Relaxed structures from a DFT study of CCHCHCHC adsorbed on Al-terminated θ-CuAl2(001)

They can include metastable forms and reference structures, such as a clean host or a free molecule. Learned potentials proposed many of the starting structures, and made any amorphous part.

A slab (Al64C5Cu24H3), relaxed in rev-vdW-DF2 with the first 48 atoms held:
96
Lattice="12.0884 0 0 0 12.0884 0 0 0 25" pbc="T T F"
Al 3.979 0.957 6
Al 10.023 0.957 6
Al 0.957 2.065 6
Al 7.001 2.065 6
Al 5.088 3.979 6
Al 11.132 3.979 6
Al 2.065 5.088 6
Al 8.11 5.088 6
Al 3.979 7.001 6
Al 10.023 7.001 6
Al 0.957 8.11 6
Al 7.001 8.11 6
Al 5.088 10.023 6
Al 11.132 10.023 6
Al 2.065 11.132 6
Al 8.11 11.132 6
Cu 0 0 7.218
Cu 6.044 0 7.218
Cu 3.022 3.022 7.218
Cu 9.066 3.022 7.218
Cu 0 6.044 7.218
Cu 6.044 6.044 7.218
Cu 3.022 9.066 7.218
Cu 9.066 9.066 7.218
Al 2.065 0.957 8.435
Al 8.11 0.957 8.435
Al 5.088 2.065 8.435
Al 11.132 2.065 8.435
Al 0.957 3.979 8.435
Al 7.001 3.979 8.435
Al 3.979 5.088 8.435
Al 10.023 5.088 8.435
Al 2.065 7.001 8.435
Al 8.11 7.001 8.435
Al 5.088 8.11 8.435
Al 11.132 8.11 8.435
Al 0.957 10.023 8.435
Al 7.001 10.023 8.435
Al 3.979 11.132 8.435
Al 10.023 11.132 8.435
Cu 0 0 9.653
Cu 6.044 0 9.653
Cu 3.022 3.022 9.653
Cu 9.066 3.022 9.653
Cu 0 6.044 9.653
Cu 6.044 6.044 9.653
Cu 3.022 9.066 9.653
Cu 9.066 9.066 9.653
Al 10.004 0.937 10.763
Al 3.995 0.979 10.839
Al 0.963 2.063 10.836
Al 11.163 3.963 10.787
Al 2.056 5.085 10.843
Al 8.098 5.093 10.795
Al 3.944 6.992 10.799
Al 0.934 8.13 10.811
Al 7.017 8.105 10.822
Al 5.118 10.01 10.813
Al 8.106 11.139 10.795
Al 2.08 11.164 10.819
Al 7.01 2.061 10.856
Al 5.128 3.953 10.858
Al 9.985 6.99 10.869
Al 11.112 10.042 10.89
Cu 9.103 3.008 12.021
Cu 6.069 0.032 12.117
Cu 6.004 6.047 12.078
Cu 3.043 9.092 12.113
Cu 12.037 0.009 12.155
Cu 3.077 3.031 12.183
Cu 12.035 6.032 12.156
Cu 9.081 9.088 12.194
Al 2.082 0.921 13.126
Al 11.093 2.087 13.132
Al 0.906 3.915 13.118
Al 3.893 5.203 13.088
Al 2.033 7.041 13.133
Al 5.119 8.136 13.098
Al 11.222 8.183 13.11
Al 0.977 10.031 13.125
Al 6.969 10.022 13.132
Al 3.978 11.18 13.102
Al 9.701 11.463 13.072
Al 7.249 4.218 13.225
Al 10.009 5.012 13.161
Al 5.084 2.028 13.287
Al 7.977 7.116 13.268
Al 7.84 1.349 13.453
C 8.412 5.454 14.336
C 6.586 2.737 14.409
C 8.3 5.177 15.723
C 6.795 3.094 15.773
C 7.587 4.122 16.335
H 8.779 5.861 16.441
H 6.291 2.481 16.537
H 7.616 4.124 17.429

A slab (Al64C5Cu24H3), relaxed in rev-vdW-DF2 with the first 48 atoms held:
96
Lattice="12.0884 0 0 0 12.0884 0 0 0 25" pbc="T T F"
Al 3.979 0.957 6
Al 10.023 0.957 6
Al 0.957 2.065 6
Al 7.001 2.065 6
Al 5.088 3.979 6
Al 11.132 3.979 6
Al 2.065 5.088 6
Al 8.11 5.088 6
Al 3.979 7.001 6
Al 10.023 7.001 6
Al 0.957 8.11 6
Al 7.001 8.11 6
Al 5.088 10.023 6
Al 11.132 10.023 6
Al 2.065 11.132 6
Al 8.11 11.132 6
Cu 0 0 7.218
Cu 6.044 0 7.218
Cu 3.022 3.022 7.218
Cu 9.066 3.022 7.218
Cu 0 6.044 7.218
Cu 6.044 6.044 7.218
Cu 3.022 9.066 7.218
Cu 9.066 9.066 7.218
Al 2.065 0.957 8.435
Al 8.11 0.957 8.435
Al 5.088 2.065 8.435
Al 11.132 2.065 8.435
Al 0.957 3.979 8.435
Al 7.001 3.979 8.435
Al 3.979 5.088 8.435
Al 10.023 5.088 8.435
Al 2.065 7.001 8.435
Al 8.11 7.001 8.435
Al 5.088 8.11 8.435
Al 11.132 8.11 8.435
Al 0.957 10.023 8.435
Al 7.001 10.023 8.435
Al 3.979 11.132 8.435
Al 10.023 11.132 8.435
Cu 0 0 9.653
Cu 6.044 0 9.653
Cu 3.022 3.022 9.653
Cu 9.066 3.022 9.653
Cu 0 6.044 9.653
Cu 6.044 6.044 9.653
Cu 3.022 9.066 9.653
Cu 9.066 9.066 9.653
Al 10.011 0.933 10.797
Al 3.995 0.971 10.821
Al 0.924 2.111 10.815
Al 6.957 2.103 10.831
Al 11.093 4.014 10.847
Al 2.065 5.086 10.786
Al 8.125 5.087 10.812
Al 3.976 6.973 10.771
Al 10.028 6.972 10.841
Al 6.991 8.131 10.79
Al 5.093 10.017 10.831
Al 11.173 9.993 10.803
Al 2.101 11.146 10.815
Al 8.118 11.13 10.824
Al 5.07 3.998 10.882
Al 0.989 8.067 10.912
Cu 0.035 0.019 12.107
Cu 9.038 2.986 12.096
Cu 3.041 3.057 12.12
Cu 6.058 6.059 12.056
Cu 9.092 9.063 12.123
Cu 6.055 0.02 12.152
Cu 0.007 6.042 12.209
Cu 3.041 8.996 12.163
Al 8.175 7.012 13.044
Al 8.195 0.869 13.08
Al 2.115 0.953 13.089
Al 11.133 2.046 13.109
Al 0.945 3.928 13.126
Al 2.451 6.613 13.085
Al 5.144 8.08 13.122
Al 11.213 8.2 13.106
Al 0.975 10.038 13.123
Al 6.973 9.974 13.108
Al 3.943 11.142 13.109
Al 10.07 11.132 13.123
Al 4.995 1.964 13.247
Al 7.157 4.116 13.187
Al 10.268 4.756 13.404
Al 4.428 4.733 13.58
C 5.723 3.381 14.423
C 8.722 5.578 14.354
C 7.738 5.197 15.241
H 6.84 5.847 15.311
C 6.501 3.157 15.651
C 7.555 3.954 16.012
H 6.309 2.257 16.252
H 8.237 3.683 16.823
